Relaxed structures: R-3 Y6WO12(10-11) on C2/c Y2SiO5(20-1)

3 cells of Y6WO12(10-11) on 2 of Y2SiO5(20-1), with [1-210] along [112]; the film is strained by +0.1% and −2.0% in the plane and +1.1% along its normal. The learned potential PET-MAD placed the film on the substrate, for up to three pairs of terminations. DFT then relaxed up to 6 Å on each side of the interface, with the rest of the substrate held and the rest of the film rigid, and the same atoms of each slab alone.

The strained slab of R-3 Y6WO12(10-11) alone (108 O, 9 W and 54 Y atoms), relaxed in r2SCAN+rVV10:
171
Lattice="3.352 8.9375 0 -13.4079 0 0 0 0 32" pbc="T T F"
O -0.303 3.567 6.89
O -5.746 0.491 7.015
O -8.334 6.727 7.011
O -10.705 1.742 7.138
Y 0.966 5.032 7.248
Y -6.97 8.204 7.245
O 1.305 7.457 7.301
Y -4.719 2.19 7.4
O -5.597 4.361 7.829
O -3.108 4.063 7.94
O -5.103 7.045 7.99
O -0.348 0.936 8.323
O -8.604 1.015 8.368
O -2.896 1.176 8.434
W -9.696 2.465 8.44
O -10.743 4.234 8.39
W -4.228 5.436 8.464
O -8.278 3.648 8.604
W 1.676 8.627 8.584
Y -1.207 3.036 8.757
O -2.701 6.537 8.781
Y -3.341 8.82 8.833
Y -8.972 5.956 8.917
O 0.025 4.978 9.162
O -7.608 8.011 9.209
O -5.6 1.878 9.284
O -10.391 7.733 9.549
O -10.43 2.13 10.088
O 0.656 8.204 10.117
Y -12.267 0.537 10.208
Y -6.553 3.634 10.169
O -4.709 5.224 10.204
Y -0.995 6.589 10.283
O 0.198 2.493 10.646
Y -11.803 4.166 10.612
Y -3.969 1.242 10.689
O -7.551 5.551 10.652
Y -6.194 7.256 10.701
O -2.007 8.486 10.744
O -2.465 2.885 10.841
O -10.22 5.611 10.922
O -4.671 8.786 10.875
O -5.098 2.859 11.783
O 0.522 5.783 11.771
O -7.337 8.788 11.788
O -7.821 3.116 11.911
Y 2.129 7.305 11.899
O -0.003 0.153 12.029
O -2.23 6.089 11.999
Y -9.13 1.41 12.068
Y -3.538 4.375 12.105
Y -1.059 1.993 12.512
Y -8.88 4.972 12.512
Y -3.293 7.951 12.512
O -2.921 0.511 12.646
O -10.743 3.49 12.646
O -5.156 6.47 12.646
O -7.409 0.842 13.401
O -1.822 3.821 13.401
O -9.643 6.801 13.401
Y -6.265 2.772 13.609
Y -0.678 5.751 13.609
Y -8.499 8.731 13.609
O 0.742 2.005 14.026
O -7.079 4.984 14.026
O -1.492 7.963 14.026
O -10.095 1.52 14.298
O -4.508 4.499 14.298
O 1.079 7.478 14.298
W -3.355 0.128 14.505
W -11.176 3.107 14.505
W -5.59 6.086 14.505
O -4.441 1.714 14.714
O 1.145 4.693 14.714
O -6.676 7.672 14.714
O -1.866 1.23 14.984
O -9.687 4.209 14.984
O -4.101 7.188 14.984
Y -8.27 0.461 15.401
Y -2.683 3.44 15.401
Y -10.505 6.419 15.401
O -7.125 2.392 15.61
O -1.539 5.371 15.61
O -9.36 8.35 15.61
O -11.614 2.726 16.365
O -6.028 5.705 16.365
O -0.441 8.684 16.365
Y -0.067 1.241 16.502
Y -7.888 4.22 16.502
Y -2.302 7.199 16.502
Y -5.389 1.776 16.951
Y 0.198 4.755 16.951
Y -7.624 7.734 16.951
O -6.743 0.102 17.07
O -1.157 3.081 17.07
O -8.978 6.06 17.07
O -9.454 0.374 17.231
O -3.868 3.353 17.231
O 1.719 6.332 17.231
O -12.051 0.409 18.091
O -6.464 3.388 18.091
O -0.877 6.367 18.091
O -1.355 0.682 18.252
O -9.176 3.661 18.252
O -3.59 6.641 18.252
Y -10.531 1.985 18.37
Y -4.944 4.965 18.37
Y 0.642 7.944 18.37
Y -2.446 2.521 18.822
Y -10.267 5.5 18.822
Y -4.68 8.479 18.822
O -4.308 1.04 18.956
O 1.278 4.019 18.956
O -6.543 6.998 18.956
O -8.796 1.371 19.711
O -3.209 4.35 19.711
O 2.377 7.329 19.711
Y -13.239 0.321 19.919
Y -7.652 3.301 19.919
Y -2.065 6.28 19.919
O -0.641 2.548 20.244
O -8.462 5.527 20.244
O -2.875 8.507 20.244
O -11.475 2.053 20.6
O -5.888 5.032 20.6
O -0.302 8.011 20.6
W -4.773 0.661 20.781
W 0.814 3.64 20.781
W -7.007 6.619 20.781
O -5.82 2.246 21.059
O -0.233 5.225 21.059
O -8.055 8.205 21.059
O -3.271 1.738 21.316
O -11.092 4.718 21.316
O -5.505 7.697 21.316
Y -9.659 0.998 21.716
Y -4.072 3.977 21.716
Y 1.514 6.956 21.716
O -8.519 2.897 21.922
O -2.932 5.877 21.922
O 2.655 8.856 21.922
O -5.256 0.179 22.601
O 0.33 3.158 22.601
O -7.491 6.137 22.601
Y -1.523 1.639 22.937
Y -9.344 4.618 22.937
Y -3.758 7.597 22.937
O -8.122 0.595 23.41
Y -6.79 2.353 23.4
O -2.535 3.574 23.41
Y -1.203 5.332 23.4
O -10.357 6.553 23.41
Y -9.024 8.311 23.4
O -10.794 1.039 23.669
O -5.208 4.018 23.669
O 0.379 6.997 23.669
O -0.043 0.932 24.445
O -7.865 3.912 24.445
O -2.278 6.891 24.445
Y -12.23 2.689 24.524
Y -6.643 5.668 24.524
Y -1.057 8.647 24.524
O -2.824 1.167 24.646
O -10.645 4.146 24.646
O -5.058 7.125 24.646
Y -3.856 2.959 25.025
Y 1.731 5.938 25.025
Y -6.09 8.917 25.025
O -5.497 1.576 25.121
O 0.09 4.555 25.121
O -7.731 7.534 25.121

The interface (228 O, 24 Si, 9 W and 102 Y atoms), relaxed in r2SCAN+rVV10:
363
Lattice="3.352 8.9375 0 -13.4079 0 0 0 0 53.76" pbc="T T F"
O -10.277 0.918 7.154
O -3.573 0.918 7.154
O -6.355 5.807 7.705
O 0.349 5.807 7.705
Y -8.45 5.235 8.092
Y -1.746 5.235 8.092
O -8.474 7.508 8.11
O -1.77 7.508 8.11
O -9.823 3.387 8.187
O -3.119 3.387 8.187
Si -10.653 1.951 8.306
Si -3.949 1.951 8.306
Y -6.342 7.988 8.281
Y 0.362 7.988 8.281
O -4.179 8.719 8.529
O 2.525 8.719 8.529
O -12.184 2.347 8.778
O -5.48 2.347 8.778
O -10.226 6.132 9.124
O -3.522 6.132 9.124
Si -9.748 7.705 9.101
Si -3.044 7.705 9.101
Y -7.786 1.935 9.173
Y -1.082 1.935 9.173
Y -5.256 4.76 9.26
Y 1.448 4.76 9.26
O -9.981 1.187 9.637
O -3.277 1.187 9.637
O -7.466 4.146 9.642
O -0.762 4.146 9.642
O -5.898 6.858 10.258
O 0.806 6.858 10.258
O -9.216 8.215 10.544
O -2.512 8.215 10.544
O -7.316 1.834 11.207
O -0.612 1.834 11.207
Y -11.694 1.258 11.351
Y -4.99 1.258 11.351
O -11.955 3.858 11.531
O -5.251 3.858 11.531
Si -6.113 7.222 11.811
Si 0.591 7.222 11.811
Y -7.518 4.036 11.877
Y -0.814 4.036 11.877
O -9.569 4.965 11.978
O -2.865 4.965 11.978
O -6.775 8.68 12.087
O -0.071 8.68 12.087
O -10.047 2.421 12.434
O -3.344 2.421 12.434
O -7.142 6.15 12.465
O -0.438 6.15 12.465
Si -10.667 3.924 12.568
Si -3.963 3.924 12.568
Y -9.207 7.116 12.553
Y -2.503 7.116 12.553
O -4.766 7.293 12.763
O 1.938 7.293 12.763
Y -8.346 0.92 12.955
Y -1.642 0.92 12.955
O -12.759 0.375 13.163
O -6.055 0.375 13.163
O -7.686 2.968 13.828
O -0.982 2.968 13.828
O -11.038 4.363 14.075
O -4.334 4.363 14.075
O -9.407 6.956 14.74
O -2.703 6.956 14.74
Y -4.994 6.412 14.948
Y 1.71 6.412 14.948
O -8.118 0.038 15.14
O -1.414 0.038 15.14
Si -7.315 3.407 15.336
Si -0.611 3.407 15.336
Y -12.559 0.216 15.35
Y -5.855 0.216 15.35
O -10.494 1.182 15.439
O -3.79 1.182 15.439
O -6.695 4.911 15.469
O 0.009 4.911 15.469
O -6.266 2.356 16.004
O 0.438 2.356 16.004
O -6.713 7.564 15.973
O -0.009 7.564 15.973
Si -9.445 0.131 16.107
Si -2.741 0.131 16.107
Y -10.905 3.322 16.092
Y -4.201 3.322 16.092
O -8.642 3.5 16.302
O -1.938 3.5 16.302
Y -8.414 6.064 16.494
Y -1.71 6.064 16.494
O -10.705 5.519 16.702
O -4.001 5.519 16.702
O -9.074 8.112 17.367
O -2.37 8.112 17.367
O -9.074 0.57 17.615
O -2.37 0.57 17.615
O -10.705 3.162 18.279
O -4.001 3.162 18.279
Y -8.414 2.618 18.488
Y -1.71 2.618 18.488
O -8.642 5.182 18.68
O -1.938 5.182 18.68
Y -10.905 5.36 18.89
Y -4.201 5.36 18.89
Si -9.445 8.551 18.875
Si -2.741 8.551 18.875
O -6.713 1.117 19.008
O -0.009 1.117 19.008
O -6.266 6.325 18.978
O 0.438 6.325 18.978
O -6.695 3.771 19.513
O 0.009 3.771 19.513
O -10.494 7.5 19.543
O -3.79 7.5 19.543
Si -7.315 5.274 19.646
Si -0.611 5.274 19.646
Y -5.855 8.466 19.631
Y 0.849 8.466 19.631
O -8.118 8.643 19.841
O -1.414 8.643 19.841
Y -11.698 2.27 20.033
Y -4.994 2.27 20.033
O -9.407 1.725 20.242
O -2.703 1.725 20.242
O -11.038 4.318 20.906
O -4.334 4.318 20.906
O -7.686 5.713 21.154
O -0.982 5.713 21.154
O -6.055 8.306 21.819
O 0.649 8.306 21.819
Y -8.346 7.761 22.027
Y -1.642 7.761 22.027
O -11.47 1.388 22.219
O -4.766 1.388 22.219
Y -9.217 1.643 22.392
Si -10.734 4.804 22.386
Si -3.969 4.774 22.399
O -10.114 6.31 22.357
Y -2.487 1.552 22.469
O -3.268 6.239 22.534
O -7.141 2.567 22.707
O -0.475 2.575 22.774
O -0.074 0.012 22.983
O -9.704 3.751 23.109
Si -12.776 1.463 23.242
O -3.016 3.686 23.166
O 1.256 4.816 23.198
O -3.276 8.902 23.151
Si -6.045 1.488 23.252
Y -7.628 4.78 23.332
O -5.32 4.962 23.32
Y -0.937 4.737 23.389
Y -5.041 7.44 23.501
Y 1.701 7.407 23.537
O -7.32 6.946 23.837
O -0.584 6.919 23.993
O -9.084 0.576 24.307
O -2.469 0.561 24.568
O -12.25 1.751 24.735
O -5.537 1.914 24.73
O -10.551 5.697 24.858
Y -11.468 3.718 25.307
Y -4.851 4.007 25.365
O -7.089 4.782 25.488
O -0.167 4.592 25.644
O -2.946 5.425 25.688
O -5.001 7.09 25.735
Si -9.195 1.16 25.781
O -9.327 7.768 25.77
O -9.519 2.758 25.856
Si -2.587 1.082 26.105
Y -7.231 6.915 26.124
Si -10.239 6.498 26.191
Y -0.657 6.748 26.15
O -3.376 2.508 26.409
Si -3.731 6.519 26.613
O -10.279 0.311 26.662
O -7.84 1.059 26.688
O -1.127 1.38 26.727
O 1.683 6.826 26.81
Y -5.63 1.065 26.854
Y -12.552 0.573 27.043
O -2.607 7.657 26.957
O -0.16 8.927 26.96
O -5.844 3.284 27.207
O -9.33 5.609 27.21
Y -8.03 3.647 27.26
Y -0.7 3.491 27.443
O -12.021 2.663 27.46
O -4.523 5.68 27.785
Y -3.943 3.566 28.516
O -2.028 4.624 28.649
O -7.018 7.452 28.591
Y -9.001 0.386 28.669
O -9.936 8.269 28.718
O -4.944 1.554 28.914
O 0.742 4.775 28.866
O -8.062 2.315 29.01
Y 2.319 6.39 28.977
Y -3.418 0.239 29.58
O -1.848 1.79 29.56
Y -11.394 3.126 29.576
O -9.686 4.564 29.605
O -4.186 7.842 29.63
Y -5.705 6.191 29.697
O -10.684 1.078 29.975
O 0.497 7.177 30.066
O -5.227 4.129 30.176
Y -0.821 5.228 30.396
Y -8.57 8.147 30.377
Y -6.448 2.189 30.48
O 0.188 3.018 30.925
O -7.665 5.987 30.95
O -2.011 8.912 31.002
O -10.259 6.493 31.213
W -1.33 1.97 31.388
W -9.153 4.897 31.421
W -3.542 7.945 31.45
O -7.941 0.579 31.509
O -2.379 3.501 31.5
O -2.55 6.286 31.539
O -0.262 0.343 31.581
O -8.088 3.354 31.668
O -2.832 0.747 31.781
O -10.67 3.725 31.843
O -5.071 6.722 31.849
Y 1.328 7.511 32.245
Y -9.855 1.546 32.252
Y -4.278 4.504 32.271
O -5.441 2.603 32.431
O 0.152 5.604 32.383
O -7.653 8.59 32.382
O -0.854 2.236 33.291
O -8.797 5.308 33.264
O -3.109 8.19 33.316
Y -4.639 0.795 33.359
Y 0.924 3.777 33.355
Y -6.897 6.775 33.363
Y -12.76 0.282 33.777
Y -7.151 3.231 33.836
Y -1.57 6.214 33.787
O -11.368 1.931 33.912
O -5.809 4.917 33.921
O -0.198 7.886 33.908
O -8.676 1.666 34.085
O -3.09 4.646 34.085
O 2.497 7.625 34.085
O -6.08 1.631 34.945
O -0.494 4.61 34.945
O -8.315 7.589 34.945
O -3.368 1.358 35.106
O -11.189 4.337 35.106
O -5.602 7.316 35.106
Y -7.599 0.055 35.224
Y -2.013 3.034 35.224
Y -9.834 6.013 35.224
Y -10.098 2.498 35.676
Y -4.512 5.477 35.676
Y 1.075 8.456 35.676
O -0.414 1 35.811
O -8.236 3.98 35.811
O -2.649 6.959 35.811
O -9.335 0.669 36.565
O -3.748 3.649 36.565
O 1.839 6.628 36.565
Y -4.892 1.718 36.774
Y 0.695 4.698 36.774
Y -7.127 7.677 36.774
O -11.899 2.486 37.19
O -6.312 5.465 37.19
O -0.726 8.444 37.19
O -1.062 2.971 37.462
O -8.883 5.95 37.462
O -3.297 8.93 37.462
W 0.019 1.384 37.669
W -7.802 4.363 37.669
W -2.215 7.342 37.669
O -6.715 2.777 37.879
O -1.129 5.756 37.879
O -8.95 8.735 37.879
O -1.47 0.282 38.148
O -9.291 3.261 38.148
O -3.704 6.24 38.148
Y -8.473 1.051 38.565
Y -2.887 4.03 38.565
Y -10.708 7.009 38.565
O -4.032 2.099 38.775
O 1.555 5.078 38.775
O -6.266 8.057 38.775
O 0.458 1.765 39.529
O -7.364 4.744 39.529
O -1.777 7.723 39.529
Y -3.269 0.271 39.666
Y -11.09 3.25 39.666
Y -5.503 6.229 39.666
Y -5.768 2.715 40.115
Y -0.181 5.694 40.115
Y -8.003 8.673 40.115
O -10 1.41 40.234
O -4.414 4.389 40.234
O 1.173 7.368 40.234
O -7.289 1.138 40.395
O -1.703 4.117 40.395
O -9.524 7.096 40.395
O -4.693 1.102 41.255
O 0.894 4.082 41.255
O -6.928 7.061 41.255
O -1.981 0.829 41.416
O -9.802 3.808 41.416
O -4.215 6.788 41.416
Y -0.626 2.505 41.534
Y -8.447 5.485 41.534
Y -2.86 8.464 41.534
Y -8.698 1.948 41.992
Y -3.111 4.927 41.992
Y 2.475 7.906 41.992
O -12.439 0.489 42.057
O -6.853 3.469 42.057
O -1.266 6.448 42.057
O -7.922 0.137 42.955
O -2.335 3.116 42.955
O -10.156 6.096 42.955
Y -3.511 1.254 43.059
Y -11.333 4.233 43.059
Y -5.746 7.213 43.059
O -10.53 2.028 43.485
O -4.943 5.007 43.485
O 0.643 7.986 43.485
O 0.291 2.413 43.738
O -7.53 5.392 43.738
O -1.944 8.371 43.738
W -12.088 0.85 43.922
W -6.501 3.829 43.922
W -0.915 6.808 43.922
O -5.321 2.277 44.061
O 0.265 5.256 44.061
O -7.556 8.235 44.061
O -7.955 2.705 44.346
O -2.369 5.684 44.346
O 3.218 8.663 44.346
Y -7.05 0.494 45.11
Y -1.463 3.473 45.11
Y -9.285 6.452 45.11
O -2.72 1.562 45.269
O -10.541 4.541 45.269
O -4.954 7.52 45.269
Y -9.83 2.548 45.57
Y -4.244 5.527 45.57
Y 1.343 8.506 45.57
O -11.567 1.136 45.724
O -5.98 4.115 45.724
O -0.394 7.094 45.724
Y -4.549 2.345 46.231
Y 1.037 5.324 46.231
Y -6.784 8.303 46.231
O -8.724 1.042 46.496
O -3.138 4.021 46.496
O 2.449 7 46.496
O -5.586 0.636 46.602
O 0.001 3.616 46.602
O -7.82 6.595 46.602

The strained slab of R-3 Y6WO12(10-11) alone (108 O, 9 W and 54 Y atoms), relaxed in r2SCAN+rVV10:
171
Lattice="3.352 8.9375 0 -13.4079 0 0 0 0 32" pbc="T T F"
O -7.78 2.135 7.096
O -2.193 5.112 7.095
O -10.015 8.092 7.096
O -4.647 1.722 7.18
O 0.941 4.702 7.18
O -6.881 7.681 7.18
Y -8.816 0.419 7.437
Y -3.229 3.398 7.437
Y 2.357 6.378 7.438
O -1.804 1.631 7.944
O -9.625 4.611 7.944
O -4.039 7.589 7.944
Y -3.537 0.21 8.084
Y -11.356 3.189 8.083
Y -5.771 6.168 8.084
O -10.645 1.197 8.413
O -5.058 4.176 8.413
O 0.528 7.155 8.413
Y -6.304 2.275 8.564
Y -0.717 5.253 8.564
Y -8.538 8.233 8.563
O -5.405 0.04 9.326
O 0.182 3.018 9.325
O -7.64 5.999 9.326
O -8.05 0.477 9.622
O -2.463 3.457 9.621
O -10.285 6.435 9.623
W -1.281 1.91 9.749
W -3.516 7.869 9.75
W -9.103 4.89 9.75
O -0.26 0.339 9.938
O -8.081 3.319 9.938
O -2.495 6.298 9.938
O -2.841 0.731 10.184
O -10.662 3.709 10.184
O -5.076 6.689 10.184
Y -9.858 1.513 10.615
Y -4.271 4.492 10.615
Y 1.315 7.471 10.615
O -5.44 2.619 10.716
O 0.146 5.598 10.716
O -7.675 8.577 10.716
O -0.928 2.277 11.615
O -8.749 5.255 11.616
O -3.163 8.235 11.616
Y -4.665 0.809 11.69
Y 0.922 3.789 11.69
Y -6.9 6.768 11.69
Y -12.733 0.246 12.126
Y -7.146 3.225 12.126
Y -1.56 6.204 12.126
O -11.39 1.927 12.261
O -5.803 4.906 12.26
O -0.217 7.886 12.261
O -8.675 1.661 12.422
O -3.088 4.641 12.422
O 2.498 7.62 12.422
O -6.079 1.626 13.283
O -0.492 4.605 13.283
O -8.314 7.584 13.283
O -3.366 1.353 13.444
O -11.188 4.332 13.444
O -5.601 7.311 13.444
Y -7.598 0.05 13.562
Y -2.012 3.029 13.562
Y -9.833 6.008 13.562
Y -10.097 2.493 14.014
Y -4.511 5.472 14.014
Y 1.076 8.451 14.014
O -0.413 0.996 14.148
O -8.234 3.975 14.148
O -2.648 6.954 14.148
O -9.334 0.665 14.903
O -3.747 3.644 14.903
O 1.84 6.623 14.903
Y -4.891 1.714 15.111
Y 0.696 4.693 15.111
Y -7.126 7.672 15.111
O -11.898 2.481 15.528
O -6.311 5.46 15.528
O -0.725 8.439 15.528
O -1.061 2.966 15.8
O -8.882 5.945 15.8
O -3.296 8.925 15.8
W 0.021 1.379 16.007
W -7.801 4.358 16.007
W -2.214 7.337 16.007
O -6.714 2.772 16.216
O -1.128 5.751 16.216
O -8.949 8.73 16.216
O -1.469 0.277 16.486
O -9.29 3.256 16.486
O -3.703 6.235 16.486
Y -8.472 1.046 16.903
Y -2.886 4.025 16.903
Y -10.707 7.004 16.903
O -4.03 2.094 17.112
O 1.556 5.073 17.112
O -6.265 8.052 17.112
O 0.459 1.76 17.867
O -7.363 4.739 17.867
O -1.776 7.718 17.867
Y -3.267 0.266 18.004
Y -11.089 3.245 18.004
Y -5.502 6.224 18.004
Y -5.767 2.71 18.453
Y -0.18 5.689 18.453
Y -8.001 8.668 18.453
O -9.999 1.405 18.572
O -4.412 4.384 18.572
O 1.174 7.364 18.572
O -7.288 1.133 18.733
O -1.701 4.112 18.733
O -9.523 7.091 18.733
O -4.692 1.097 19.593
O 0.895 4.077 19.593
O -6.926 7.056 19.593
O -1.979 0.825 19.754
O -9.801 3.804 19.754
O -4.214 6.783 19.754
Y -0.625 2.501 19.872
Y -8.446 5.48 19.872
Y -2.859 8.459 19.872
Y -8.697 1.943 20.329
Y -3.11 4.922 20.329
Y 2.477 7.901 20.329
O -12.438 0.484 20.395
O -6.852 3.464 20.395
O -1.265 6.443 20.395
O -7.92 0.132 21.293
O -2.334 3.111 21.293
O -10.155 6.091 21.293
Y -3.51 1.249 21.397
Y -11.331 4.228 21.397
Y -5.745 7.208 21.397
O -10.529 2.023 21.823
O -4.942 5.002 21.823
O 0.645 7.981 21.823
O 0.292 2.408 22.076
O -7.529 5.388 22.076
O -1.942 8.367 22.076
W -12.087 0.845 22.26
W -6.5 3.824 22.26
W -0.913 6.803 22.26
O -5.32 2.272 22.398
O 0.266 5.251 22.398
O -7.555 8.23 22.398
O -7.954 2.7 22.684
O -2.367 5.679 22.684
O 3.219 8.658 22.684
Y -7.049 0.489 23.448
Y -1.462 3.469 23.448
Y -9.284 6.448 23.448
O -2.719 1.557 23.607
O -10.54 4.536 23.607
O -4.953 7.515 23.607
Y -9.829 2.543 23.908
Y -4.243 5.522 23.908
Y 1.344 8.501 23.908
O -11.566 1.131 24.062
O -5.979 4.11 24.062
O -0.392 7.09 24.062
Y -4.548 2.34 24.569
Y 1.039 5.319 24.569
Y -6.783 8.298 24.569
O -8.723 1.037 24.834
O -3.136 4.016 24.834
O 2.45 6.995 24.834
O -5.584 0.631 24.94
O 0.002 3.611 24.94
O -7.819 6.59 24.94
